Relaxed structures: Pm-3m CsBr(110) on I-42d SiO2(100)

4 cells of CsBr(110) on 3 of SiO2(100), with [001] along [011]; the film is strained by +4.6% and −0.9% in the plane and −0.9% along its normal. The learned potential PET-MAD placed the film on the substrate, for up to three pairs of terminations. DFT then relaxed up to 6 Å on each side of the interface, with the rest of the substrate held and the rest of the film rigid, and the same atoms of each slab alone.

The interface (24 Br, 24 Cs, 96 O and 48 Si atoms), relaxed in r2SCAN+rVV10:
192
Lattice="4.8856 7.2981 0 -9.7713 7.2981 0 0 0 50.4" pbc="T T F"
O -0.798 0.757 6.814
O -5.683 8.055 6.814
O -0.798 8.055 6.814
O 1.068 2.741 7.489
O -3.818 10.039 7.489
O 1.068 10.039 7.489
Si -0.168 1.635 7.873
Si -5.054 8.933 7.873
Si -0.168 8.933 7.873
Si -2.716 3.279 8.452
Si 2.17 3.279 8.452
Si -2.716 10.577 8.452
O -1.26 2.753 8.602
O -6.145 10.051 8.602
O -1.26 10.051 8.602
O 0.542 1.015 9.25
O -3.023 4.591 9.272
O 1.863 4.591 9.272
O -4.343 8.313 9.25
O 0.542 8.313 9.25
O -3.023 11.889 9.272
O -6.028 6.358 9.929
O -1.142 6.358 9.929
O 3.744 6.358 9.929
Si -9.73 7.345 10.437
Si -4.845 7.345 10.437
Si 0.041 7.345 10.437
Si -7.282 5.525 10.482
Si -2.396 5.525 10.482
Si 2.49 5.525 10.482
O -8.48 6.47 10.972
O -3.594 6.47 10.972
O 1.292 6.47 10.972
O -0.528 0.913 11.677
O -1.917 4.554 11.67
O 2.968 4.554 11.67
O -5.414 8.211 11.677
O -0.528 8.211 11.677
O -1.917 11.852 11.67
O -3.664 2.737 12.376
O 1.221 2.737 12.376
O -3.664 10.035 12.376
Si 0 1.825 12.903
Si -2.443 3.649 12.903
Si 2.443 3.649 12.903
Si -4.886 9.123 12.903
Si 0 9.123 12.903
Si -2.443 10.947 12.903
O -1.221 2.737 13.43
O -6.107 10.035 13.43
O -1.221 10.035 13.43
O 0.527 0.912 14.124
O -2.97 4.561 14.124
O 1.916 4.561 14.124
O -4.358 8.21 14.124
O 0.527 8.21 14.124
O -2.97 11.859 14.124
O -6.107 6.386 14.819
O -1.221 6.386 14.819
O 3.664 6.386 14.819
Si 0 0 15.346
Si -7.328 5.474 15.346
Si -2.443 5.474 15.346
Si 2.443 5.474 15.346
Si -4.886 7.298 15.346
Si 0 7.298 15.346
O -8.55 6.386 15.873
O -3.664 6.386 15.873
O 1.221 6.386 15.873
O -0.527 0.912 16.567
O -1.916 4.561 16.567
O 2.97 4.561 16.567
O -5.413 8.21 16.567
O -0.527 8.21 16.567
O -1.916 11.859 16.567
O -3.664 2.737 17.261
O 1.221 2.737 17.261
O -3.664 10.035 17.261
Si 0 1.825 17.789
Si -2.443 3.649 17.789
Si 2.443 3.649 17.789
Si -4.886 9.123 17.789
Si 0 9.123 17.789
Si -2.443 10.947 17.789
O -1.221 2.737 18.316
O -6.107 10.035 18.316
O -1.221 10.035 18.316
O 0.527 0.912 19.01
O -2.97 4.561 19.01
O 1.916 4.561 19.01
O -4.358 8.21 19.01
O 0.527 8.21 19.01
O -2.97 11.859 19.01
O -6.107 6.386 19.704
O -1.221 6.386 19.704
O 3.664 6.386 19.704
Si 0 0 20.231
Si -7.328 5.474 20.231
Si -2.443 5.474 20.231
Si 2.443 5.474 20.231
Si -4.886 7.298 20.231
Si 0 7.298 20.231
O -3.663 6.383 20.764
O 1.222 6.392 20.76
O -3.667 13.681 20.773
O -0.593 0.897 21.414
O -1.924 4.476 21.418
O -5.344 8.286 21.411
O -1.837 11.89 21.409
O 2.912 4.513 21.456
O -0.515 8.24 21.491
O 1.244 2.597 22.209
O -3.738 10.301 22.221
O 1.208 10.012 22.316
Si -4.827 9.186 22.64
Si 0.044 1.632 22.694
Si -2.361 3.581 22.706
Si -0.145 9.231 22.735
Si -7.324 10.862 22.69
Si -2.514 11.235 22.71
O -1.159 2.591 23.246
O -6.109 9.94 23.221
O -1.321 10.262 23.24
O -3.019 12.473 23.648
O -9.118 7.774 23.68
O -4.167 8.209 23.735
O -2.784 4.566 23.906
O 1.995 4.394 23.978
O 0.111 8.428 24.122
Si -4.015 13.581 24.364
O -0.649 5.951 24.474
O -5.464 12.912 24.469
O 1.976 6.784 24.759
Si 0.414 7.067 24.924
Si -2.044 5.358 25.14
Si 2.791 5.365 25.056
Si -4.206 7.703 25.256
O -3.059 6.62 25.479
O -5.673 7.152 25.613
O -8.229 6.609 25.81
Cs 0.266 10.605 26.347
Cs 0.516 2.878 26.433
O -1.86 4.49 26.415
O 2.706 4.868 26.523
Si -6.8 6.507 26.624
Br -3.708 9.443 26.556
Br 0.067 7.326 27.136
O -6.439 5.169 27.309
Br -7.033 8.079 28.279
Cs -5.473 13.372 28.513
Cs -3.061 5.809 28.697
Br -1.955 2.154 28.872
Br -1.887 7.779 31.504
Br -6.636 11.444 31.492
Cs -0.504 3.888 31.584
Cs -2.944 11.412 31.577
Br -4.283 4.242 31.681
Br -9.139 7.652 31.712
Cs 1.74 7.838 31.653
Cs -5.566 7.851 31.679
Br -1.822 2.293 34.578
Br -6.707 5.942 34.578
Cs -3.043 5.942 34.578
Br 0.621 5.942 34.578
Cs -7.929 9.591 34.578
Br -4.264 9.591 34.578
Cs -0.6 9.591 34.578
Cs -5.486 13.24 34.578
Br -4.264 4.117 37.57
Cs -0.6 4.117 37.57
Br -9.15 7.766 37.57
Cs -5.486 7.766 37.57
Br -1.822 7.766 37.57
Cs 1.843 7.766 37.57
Br -6.707 11.415 37.57
Cs -3.043 11.415 37.57
Br -1.828 2.288 40.576
Br -6.714 5.936 40.576
Cs -3.032 5.95 40.573
Br 0.615 5.936 40.576
Cs -7.918 9.599 40.573
Br -4.271 9.586 40.576
Cs -0.589 9.599 40.573
Cs -5.475 13.248 40.573
Br -4.265 4.116 43.568
Cs -0.6 4.118 43.554
Br -9.151 7.765 43.568
Cs -5.486 7.767 43.554
Br -1.823 7.765 43.568
Cs 1.843 7.767 43.554
Br -6.708 11.414 43.568
Cs -3.043 11.416 43.554

The strained slab of Pm-3m CsBr(110) alone (24 Br and 24 Cs atoms), relaxed in r2SCAN+rVV10:
48
Lattice="4.8856 7.2981 0 -9.7713 7.2981 0 0 0 28.8" pbc="T T F"
Br -1.801 2.39 6.901
Br -6.689 6.038 6.898
Cs -3.027 6.029 6.911
Br 0.64 6.04 6.891
Cs -7.905 9.681 6.913
Br -4.24 9.681 6.9
Cs -0.578 9.68 6.919
Cs -5.465 13.333 6.917
Br -4.245 4.202 9.896
Cs -0.575 4.205 9.908
Br -9.131 7.861 9.893
Cs -5.466 7.852 9.904
Br -1.8 7.855 9.895
Cs 1.862 7.855 9.9
Br -6.684 11.499 9.893
Cs -3.018 11.492 9.903
Br -1.802 2.38 12.919
Br -6.688 6.029 12.919
Cs -3.024 6.029 12.919
Br 0.64 6.029 12.919
Cs -7.91 9.678 12.919
Br -4.245 9.678 12.919
Cs -0.581 9.678 12.919
Cs -5.467 13.327 12.919
Br -4.245 4.204 15.912
Cs -0.581 4.205 15.912
Br -9.131 7.854 15.912
Cs -5.467 7.854 15.912
Br -1.802 7.854 15.912
Cs 1.862 7.854 15.912
Br -6.688 11.503 15.912
Cs -3.024 11.503 15.912
Br -1.809 2.375 18.918
Br -6.695 6.024 18.918
Cs -3.013 6.037 18.914
Br 0.634 6.024 18.918
Cs -7.899 9.686 18.914
Br -4.252 9.673 18.918
Cs -0.57 9.686 18.914
Cs -5.456 13.335 18.914
Br -4.246 4.203 21.909
Cs -0.581 4.205 21.896
Br -9.132 7.852 21.909
Cs -5.467 7.854 21.896
Br -1.804 7.852 21.909
Cs 1.862 7.854 21.896
Br -6.689 11.501 21.909
Cs -3.024 11.503 21.896
